Relaxed structures: AuSn with Co on 1 of 10 Au sites

The cell and atoms relaxed within their starting symmetry. The learned potential PET-MAD chose the sites of any additives.

The crystal (Au9CoSn10), relaxed in r2SCAN:
{"group": "P-1", "cell": {"a": 7.011, "b": 7.449, "c": 9.322, "alpha": 113.45, "beta": 92.41, "gamma": 90.07}, "sites": [["Au", "1a", 0, 0, 0], ["Au", "2i", 0.0958, 0.2939, 0.5951], ["Au", "2i", 0.1966, 0.5865, 0.1919], ["Au", "2i", 0.2932, 0.8962, 0.7952], ["Au", "2i", 0.4057, 0.1903, 0.4014], ["Co", "1e", 0.5, 0.5, 0], ["Sn", "2i", 0.058, 0.9779, 0.2954], ["Sn", "2i", 0.1754, 0.6055, 0.8993], ["Sn", "2i", 0.2536, 0.5776, 0.4949], ["Sn", "2i", 0.3661, 0.2245, 0.0891], ["Sn", "2i", 0.4502, 0.2056, 0.7214]]}
